Relaxed structures: P63mc ZnO(10-10) on R-3c TeO3(01-12)

3 cells of ZnO(10-10) on 2 of TeO3(01-12), with [0001] along [01-1-1]; the film is strained by +0.7% and −0.4% in the plane and −0.2% along its normal. The learned potential PET-MAD placed the film on the substrate, for up to three pairs of terminations. DFT then relaxed up to 6 Å on each side of the interface, with the rest of the substrate held and the rest of the film rigid, and the same atoms of each slab alone.

The interface (120 O, 24 Te and 48 Zn atoms), relaxed in r2SCAN+rVV10:
192
Lattice="0 5.1811 0 -9.7661 0 0 0 0 56" pbc="T T F"
O -7.958 4.127 6.648
O -3.075 4.127 6.648
O -6.298 2.418 7.819
O -1.415 2.418 7.819
O -5.63 5.045 7.921
O -0.747 5.045 7.921
Te -7.312 4.055 8.322
Te -2.429 4.055 8.322
Te -4.897 1.45 8.671
Te -0.014 1.45 8.671
O -8.118 0.573 8.956
O -3.235 0.573 8.956
O -8.855 3.06 9.051
O -3.972 3.06 9.051
O -6.631 3.898 10.189
O -1.748 3.898 10.189
O -5.68 1.294 10.355
O -0.796 1.294 10.355
O -8.198 2.102 11.531
O -3.315 2.102 11.531
O -8.91 4.711 11.514
O -4.027 4.711 11.514
Te -7.322 3.747 12.024
Te -2.439 3.747 12.024
Te -9.762 1.151 12.103
Te -4.879 1.151 12.103
O -6.447 0.186 12.579
O -1.564 0.186 12.579
O -5.761 2.777 12.579
O -0.877 2.777 12.579
O -9.08 1.013 13.854
O -4.196 1.013 13.854
O -8.011 3.604 13.854
O -3.128 3.604 13.854
O -6.447 1.84 15.129
O -1.564 1.84 15.129
O -5.761 4.431 15.129
O -0.877 4.431 15.129
Te -4.883 0.869 15.628
Te 0 0.869 15.628
Te -7.325 3.459 15.628
Te -2.442 3.459 15.628
O -8.889 2.487 16.127
O -4.005 2.487 16.127
O -8.202 5.078 16.127
O -3.319 5.078 16.127
O -5.57 0.724 17.402
O -0.686 0.724 17.402
O -6.638 3.314 17.402
O -1.755 3.314 17.402
O -8.202 1.551 18.677
O -3.319 1.551 18.677
O -8.889 4.141 18.677
O -4.005 4.141 18.677
Te -4.883 0.579 19.176
Te 0 0.579 19.176
Te -7.325 3.17 19.176
Te -2.442 3.17 19.176
O -5.761 2.198 19.675
O -0.877 2.198 19.675
O -6.447 4.788 19.675
O -1.564 4.788 19.675
O -9.08 0.434 20.95
O -4.196 0.434 20.95
O -8.011 3.025 20.95
O -3.128 3.025 20.95
O -6.447 1.261 22.225
O -1.564 1.261 22.225
O -5.761 3.852 22.225
O -0.877 3.852 22.225
Te -4.882 0.291 22.732
Te 0 0.293 22.718
Te -7.324 2.881 22.737
Te -2.44 2.878 22.743
O -8.902 1.923 23.218
O -4.009 1.908 23.248
O -8.192 4.515 23.226
O -3.317 4.505 23.245
O -5.574 0.179 24.523
O -0.732 0.157 24.476
O -6.618 2.744 24.522
O -1.779 2.707 24.535
O -8.202 0.962 25.679
O -8.951 3.512 25.658
O -4.061 3.496 25.743
O -3.341 0.954 25.951
Te -9.758 5.151 26.218
Te -7.408 2.586 26.271
Te -2.458 2.618 26.342
Te -4.91 5.107 26.297
O -0.892 1.596 26.824
O -6.514 4.197 26.773
O -1.597 4.249 26.759
O -5.854 1.518 26.929
O -9.135 4.979 27.937
O -7.901 2.512 28.099
O -4.398 4.785 28.102
O -2.916 2.647 28.192
Zn -3.458 1.062 29.029
Zn -6.784 1.221 28.965
Zn -0.167 1.057 29.101
O -0.313 2.737 29.778
Zn -1.916 3.662 29.758
Zn -8.553 3.789 29.758
O -1.922 0.387 29.935
Zn -5.12 4.306 29.884
O -5.17 1.112 29.993
O -8.059 0.405 30.129
O -5.18 3.528 31.576
Zn -1.867 1.309 31.716
Zn -8.409 1.33 31.803
O -8.354 3.272 31.8
O -2.042 3.268 31.768
Zn -5.165 1.553 31.872
Zn -0.308 3.868 32.58
O -0.281 0.683 32.679
O -6.726 0.8 32.719
O -3.549 0.808 32.665
Zn -6.829 4.035 32.666
Zn -3.545 4.033 32.684
Zn -6.8 1.405 34.533
Zn -3.544 1.405 34.533
Zn -0.289 1.405 34.533
O -6.8 3.382 34.532
O -3.544 3.382 34.532
O -0.289 3.382 34.532
O -8.427 0.792 35.456
O -5.172 0.792 35.456
O -1.916 0.792 35.456
Zn -8.427 3.996 35.454
Zn -5.172 3.996 35.454
Zn -1.917 3.996 35.454
Zn -8.427 1.405 37.326
Zn -5.172 1.405 37.326
Zn -1.916 1.405 37.326
O -8.427 3.382 37.325
O -5.172 3.382 37.325
O -1.917 3.382 37.325
O -6.8 0.792 38.249
O -3.544 0.792 38.249
O -0.289 0.792 38.249
Zn -6.8 3.996 38.247
Zn -3.544 3.996 38.247
Zn -0.289 3.996 38.247
Zn -6.8 1.405 40.119
Zn -3.544 1.405 40.119
Zn -0.289 1.405 40.119
O -6.8 3.382 40.118
O -3.544 3.382 40.118
O -0.289 3.382 40.118
O -8.427 0.792 41.042
O -5.172 0.792 41.042
O -1.916 0.792 41.042
Zn -8.427 3.996 41.04
Zn -5.172 3.996 41.04
Zn -1.917 3.996 41.04
Zn -8.427 1.405 42.912
Zn -5.172 1.405 42.912
Zn -1.916 1.405 42.912
O -8.427 3.382 42.911
O -5.172 3.382 42.911
O -1.917 3.382 42.911
O -6.8 0.792 43.835
O -3.544 0.792 43.835
O -0.289 0.792 43.835
Zn -6.8 3.996 43.833
Zn -3.544 3.996 43.833
Zn -0.289 3.996 43.833
Zn -6.8 1.385 45.724
Zn -3.545 1.385 45.724
Zn -0.29 1.385 45.724
O -6.801 3.367 45.693
O -3.545 3.367 45.693
O -0.29 3.367 45.693
O -8.428 0.786 46.629
O -5.173 0.786 46.629
O -1.917 0.786 46.629
Zn -8.429 4.007 46.558
Zn -5.173 4.007 46.558
Zn -1.918 4.007 46.558
O -8.434 3.367 48.466
O -5.179 3.367 48.466
O -1.923 3.367 48.466
Zn -8.43 1.401 48.589
Zn -5.175 1.401 48.589
Zn -1.919 1.401 48.589
Zn -6.807 4.169 49.06
Zn -3.551 4.169 49.06
Zn -0.296 4.169 49.06
O -6.803 0.803 49.378
O -3.547 0.803 49.378
O -0.292 0.803 49.378

The strained slab of P63mc ZnO(10-10) alone (48 O and 48 Zn atoms), relaxed in r2SCAN+rVV10:
96
Lattice="0 5.1811 0 -9.7661 0 0 0 0 33.6" pbc="T T F"
O -6.8 3.423 6.608
O -3.544 3.423 6.608
O -0.289 3.423 6.607
Zn -6.8 1.607 6.92
Zn -3.545 1.607 6.92
Zn -0.289 1.607 6.921
Zn -8.427 4.021 7.396
Zn -5.172 4.021 7.396
Zn -1.916 4.02 7.396
O -8.427 0.806 7.514
O -5.172 0.806 7.515
O -1.916 0.806 7.514
Zn -8.427 1.442 9.424
Zn -5.172 1.442 9.424
Zn -1.916 1.442 9.424
O -8.426 3.404 9.352
O -5.17 3.404 9.352
O -1.915 3.403 9.352
O -6.799 0.801 10.287
O -3.543 0.802 10.287
O -0.288 0.801 10.288
Zn -6.798 4.001 10.259
Zn -3.543 4 10.259
Zn -0.288 4 10.259
Zn -6.798 1.427 12.148
Zn -3.543 1.427 12.148
Zn -0.288 1.427 12.148
O -6.798 3.404 12.147
O -3.543 3.404 12.147
O -0.288 3.404 12.147
O -8.426 0.814 13.07
O -5.171 0.814 13.07
O -1.915 0.814 13.07
Zn -8.426 4.018 13.069
Zn -5.171 4.018 13.069
Zn -1.915 4.018 13.069
Zn -8.426 1.427 14.941
Zn -5.171 1.427 14.941
Zn -1.915 1.427 14.941
O -8.426 3.404 14.94
O -5.171 3.404 14.94
O -1.915 3.404 14.94
O -6.798 0.814 15.864
O -3.543 0.814 15.864
O -0.288 0.814 15.864
Zn -6.798 4.018 15.862
Zn -3.543 4.018 15.862
Zn -0.288 4.018 15.862
Zn -6.798 1.427 17.734
Zn -3.543 1.427 17.734
Zn -0.288 1.427 17.734
O -6.798 3.404 17.733
O -3.543 3.404 17.733
O -0.288 3.404 17.733
O -8.426 0.814 18.657
O -5.171 0.814 18.657
O -1.915 0.814 18.657
Zn -8.426 4.018 18.655
Zn -5.171 4.018 18.655
Zn -1.915 4.018 18.655
Zn -8.426 1.427 20.527
Zn -5.171 1.427 20.527
Zn -1.915 1.427 20.527
O -8.426 3.404 20.526
O -5.171 3.404 20.526
O -1.915 3.404 20.526
O -6.798 0.814 21.45
O -3.543 0.814 21.45
O -0.288 0.814 21.45
Zn -6.798 4.018 21.448
Zn -3.543 4.018 21.448
Zn -0.288 4.018 21.448
Zn -6.799 1.407 23.339
Zn -3.544 1.407 23.339
Zn -0.289 1.407 23.339
O -6.8 3.389 23.308
O -3.544 3.389 23.308
O -0.289 3.389 23.308
O -8.427 0.808 24.244
O -5.172 0.808 24.244
O -1.916 0.808 24.244
Zn -8.427 4.029 24.173
Zn -5.172 4.029 24.173
Zn -1.917 4.029 24.173
O -8.433 3.389 26.081
O -5.178 3.389 26.081
O -1.922 3.389 26.081
Zn -8.429 1.423 26.204
Zn -5.174 1.423 26.204
Zn -1.918 1.423 26.204
Zn -6.805 4.191 26.675
Zn -3.55 4.191 26.675
Zn -0.295 4.191 26.675
O -6.802 0.825 26.992
O -3.546 0.825 26.992
O -0.291 0.825 26.992
